Relaxed structures: K4InBrCl4

Biaxial strain was applied to K4InBrCl4 in the (001) plane. Positive strain is tensile. Indices refer to the conventional cell of the ordered crystal (Cm). On the tetragonal axes of the simpler crystal in which Cl and Br aren't told apart, (001) is of the type {110}. The atoms and the rest of the lattice relaxed, so that the only stress is the imposed one.

K4InBrCl4 (Cm), relaxed in r2SCAN (VASP):
{"group": "Cm", "cell": {"a": 14.241, "b": 6.374, "c": 10.067, "beta": 134.94}, "sites": [["Br", "2a", 0.0998, 0, 0.401], ["Cl", "2a", 0.2002, 0.5, 0.802], ["Cl", "2a", 0.3058, 0, 0.2069], ["Cl", "2a", 0.3989, 0.5, 0.5913], ["Cl", "2a", 0.4965, 0, 0.9971], ["In", "2a", 0.4961, 0.5, 0.9909], ["K", "2a", 0.1029, 0.5, 0.4023], ["K", "2a", 0.203, 0, 0.8127], ["K", "2a", 0.2912, 0.5, 0.193], ["K", "2a", 0.4056, 0, 0.6028]]}

K4InBrCl4 (Cm), relaxed in PBEsol (GPAW):
{"group": "Cm", "cell": {"a": 14.073, "b": 6.298, "c": 9.949, "beta": 134.94}, "sites": [["Br", "2a", 0.0989, 0, 0.3987], ["Cl", "2a", 0.2017, 0.5, 0.8025], ["Cl", "2a", 0.3034, 0, 0.2055], ["Cl", "2a", 0.3999, 0.5, 0.5942], ["Cl", "2a", 0.4966, 0, 0.9969], ["In", "2a", 0.4965, 0.5, 0.991], ["K", "2a", 0.1024, 0.5, 0.4016], ["K", "2a", 0.2036, 0, 0.8128], ["K", "2a", 0.291, 0.5, 0.1932], ["K", "2a", 0.4061, 0, 0.6035]]}

K4InBrCl4 (Cm), -2.4% biaxial strain in the (001) plane, relaxed in r2SCAN (VASP):
{"group": "Cm", "cell": {"a": 13.9, "b": 6.221, "c": 9.936, "beta": 133.04}, "sites": [["Br", "2a", 0.1002, 0, 0.4018], ["Cl", "2a", 0.2007, 0.5, 0.802], ["Cl", "2a", 0.3068, 0, 0.2081], ["Cl", "2a", 0.3979, 0.5, 0.5894], ["Cl", "2a", 0.4959, 0, 0.997], ["In", "2a", 0.4966, 0.5, 0.9912], ["K", "2a", 0.1027, 0.5, 0.4019], ["K", "2a", 0.202, 0, 0.8128], ["K", "2a", 0.2912, 0.5, 0.1928], ["K", "2a", 0.406, 0, 0.6032]]}

K4InBrCl4 (Cm), -2.4% biaxial strain in the (001) plane, relaxed in PBEsol (GPAW):
{"group": "Cm", "cell": {"a": 13.736, "b": 6.147, "c": 9.822, "beta": 133.05}, "sites": [["Br", "2a", 0.4007, 0.5, 0.6007], ["Cl", "2a", 0.0039, 0.5, 0.0032], ["Cl", "2a", 0.101, 0, 0.4075], ["Cl", "2a", 0.1955, 0.5, 0.7932], ["Cl", "2a", 0.2981, 0, 0.1978], ["In", "2a", 0.0031, 0, 0.0086], ["K", "2a", 0.0936, 0.5, 0.3961], ["K", "2a", 0.209, 0, 0.807], ["K", "2a", 0.2974, 0.5, 0.1872], ["K", "2a", 0.3977, 0, 0.5987]]}

K4InBrCl4 (Cm), -1.2% biaxial strain in the (001) plane, relaxed in r2SCAN (VASP):
{"group": "Cm", "cell": {"a": 14.071, "b": 6.298, "c": 10.002, "beta": 134.02}, "sites": [["Br", "2a", 0.4, 0.5, 0.5986], ["Cl", "2a", 0.0038, 0.5, 0.003], ["Cl", "2a", 0.1016, 0, 0.4096], ["Cl", "2a", 0.1937, 0.5, 0.7925], ["Cl", "2a", 0.2995, 0, 0.198], ["In", "2a", 0.0037, 0, 0.009], ["K", "2a", 0.0942, 0.5, 0.397], ["K", "2a", 0.2088, 0, 0.8071], ["K", "2a", 0.2975, 0.5, 0.1873], ["K", "2a", 0.3972, 0, 0.5979]]}

K4InBrCl4 (Cm), -1.2% biaxial strain in the (001) plane, relaxed in PBEsol (GPAW):
{"group": "Cm", "cell": {"a": 13.904, "b": 6.223, "c": 9.886, "beta": 134.02}, "sites": [["Br", "2a", 0.4009, 0.5, 0.601], ["Cl", "2a", 0.0036, 0.5, 0.0031], ["Cl", "2a", 0.1006, 0, 0.4067], ["Cl", "2a", 0.196, 0.5, 0.7939], ["Cl", "2a", 0.2982, 0, 0.1976], ["In", "2a", 0.0033, 0, 0.0088], ["K", "2a", 0.0938, 0.5, 0.3963], ["K", "2a", 0.209, 0, 0.8069], ["K", "2a", 0.2969, 0.5, 0.1872], ["K", "2a", 0.3977, 0, 0.5986]]}

K4InBrCl4 (Cm), +1.2% biaxial strain in the (001) plane, relaxed in r2SCAN (VASP):
{"group": "Cm", "cell": {"a": 14.125, "b": 6.451, "c": 10.048, "beta": 134.18}, "sites": [["Br", "2a", 0.301, 0, 0.2014], ["Cl", "2a", 0.0006, 0.5, 0.0038], ["Cl", "2a", 0.1019, 0, 0.402], ["Cl", "2a", 0.1928, 0.5, 0.7935], ["Cl", "2a", 0.4011, 0.5, 0.5958], ["In", "2a", 0.4947, 0.5, 0.9987], ["K", "2a", 0.1092, 0.5, 0.4057], ["K", "2a", 0.1971, 0, 0.7917], ["K", "2a", 0.2997, 0.5, 0.1967], ["K", "2a", 0.4019, 0, 0.6108]]}

K4InBrCl4 (Cm), +1.2% biaxial strain in the (001) plane, relaxed in PBEsol (GPAW):
{"group": "Cm", "cell": {"a": 13.958, "b": 6.374, "c": 9.93, "beta": 134.18}, "sites": [["Br", "2a", 0.2004, 0.5, 0.7991], ["Cl", "2a", 0.0979, 0, 0.4008], ["Cl", "2a", 0.3054, 0, 0.2057], ["Cl", "2a", 0.3991, 0.5, 0.6006], ["Cl", "2a", 0.4998, 0, 0.9966], ["In", "2a", 0.0055, 0, 0.0018], ["K", "2a", 0.0976, 0.5, 0.3885], ["K", "2a", 0.2006, 0, 0.8032], ["K", "2a", 0.3026, 0.5, 0.2085], ["K", "2a", 0.3912, 0, 0.5952]]}

K4InBrCl4 (Cm), +2.4% biaxial strain in the (001) plane, relaxed in r2SCAN (VASP):
{"group": "Cm", "cell": {"a": 14.004, "b": 6.527, "c": 10.025, "beta": 133.34}, "sites": [["Br", "2a", 0.3007, 0, 0.2014], ["Cl", "2a", 0.0005, 0.5, 0.0034], ["Cl", "2a", 0.1021, 0, 0.4023], ["Cl", "2a", 0.1932, 0.5, 0.7934], ["Cl", "2a", 0.4011, 0.5, 0.5964], ["In", "2a", 0.4947, 0.5, 0.9988], ["K", "2a", 0.1088, 0.5, 0.405], ["K", "2a", 0.1971, 0, 0.7918], ["K", "2a", 0.2998, 0.5, 0.1968], ["K", "2a", 0.402, 0, 0.6109]]}

K4InBrCl4 (Cm), +2.4% biaxial strain in the (001) plane, relaxed in PBEsol (GPAW):
{"group": "Cm", "cell": {"a": 13.837, "b": 6.45, "c": 9.906, "beta": 133.34}, "sites": [["Br", "2a", 0.2994, 0, 0.2009], ["Cl", "2a", 0.0001, 0.5, 0.003], ["Cl", "2a", 0.1011, 0, 0.3996], ["Cl", "2a", 0.195, 0.5, 0.7942], ["Cl", "2a", 0.4021, 0.5, 0.5999], ["In", "2a", 0.4945, 0.5, 0.9982], ["K", "2a", 0.1085, 0.5, 0.4041], ["K", "2a", 0.1974, 0, 0.7916], ["K", "2a", 0.2995, 0.5, 0.1968], ["K", "2a", 0.4025, 0, 0.6116]]}

K4InBrCl4 (Cm), +2.4% biaxial strain in the (001) plane, other dimensions held, relaxed in r2SCAN (VASP):
{"group": "Cm", "cell": {"a": 14.252, "b": 6.527, "c": 10.189, "beta": 134.3}, "sites": [["Br", "2a", 0.4003, 0.5, 0.2009], ["Cl", "2a", 0.0028, 0.5, 0.0031], ["Cl", "2a", 0.1005, 0, 0.7941], ["Cl", "2a", 0.1949, 0.5, 0.5957], ["Cl", "2a", 0.3002, 0, 0.4022], ["In", "2a", 0.0045, 0, 0.9994], ["K", "2a", 0.0945, 0.5, 0.7914], ["K", "2a", 0.2085, 0, 0.6107], ["K", "2a", 0.2963, 0.5, 0.4054], ["K", "2a", 0.3975, 0, 0.1971]]}

K4InBrCl4 (Cm), +2.4% biaxial strain in the (001) plane, other dimensions held, relaxed in PBEsol (GPAW):
{"group": "Cm", "cell": {"a": 14.085, "b": 6.45, "c": 10.069, "beta": 134.31}, "sites": [["Br", "2a", 0.4013, 0.5, 0.2005], ["Cl", "2a", 0.0027, 0.5, 0.0026], ["Cl", "2a", 0.0993, 0, 0.7948], ["Cl", "2a", 0.198, 0.5, 0.6001], ["Cl", "2a", 0.2983, 0, 0.3991], ["In", "2a", 0.0041, 0, 0.9987], ["K", "2a", 0.094, 0.5, 0.7912], ["K", "2a", 0.2089, 0, 0.6116], ["K", "2a", 0.2956, 0.5, 0.4041], ["K", "2a", 0.3978, 0, 0.1971]]}
